Relaxed crystal structures

Mg3Al2N4 (C2/c), relaxed in r2SCAN:
{"group": "C2/c", "cell": {"a": 9.879, "b": 7.23, "c": 5.436, "beta": 90.19}, "sites": [["Mg", "4e", 0, 0.0986, 0.25], ["Mg", "8f", 0.1121, 0.3748, 0.0308], ["Al", "8f", 0.19, 0.1241, 0.6067], ["N", "8f", 0.1195, 0.3364, 0.4348], ["N", "8f", 0.1419, 0.0909, 0.9338]]}

Cs2Mg3Te4 (Ibam), relaxed in r2SCAN:
{"group": "Ibam", "cell": {"a": 6.724, "b": 13.065, "c": 15.785}, "sites": [["Cs", "8j", 0.2326, 0.3786, 0], ["Mg", "4a", 0, 0, 0.25], ["Mg", "8g", 0, 0.2671, 0.25], ["Te", "16k", 0.2255, 0.1316, 0.147]]}
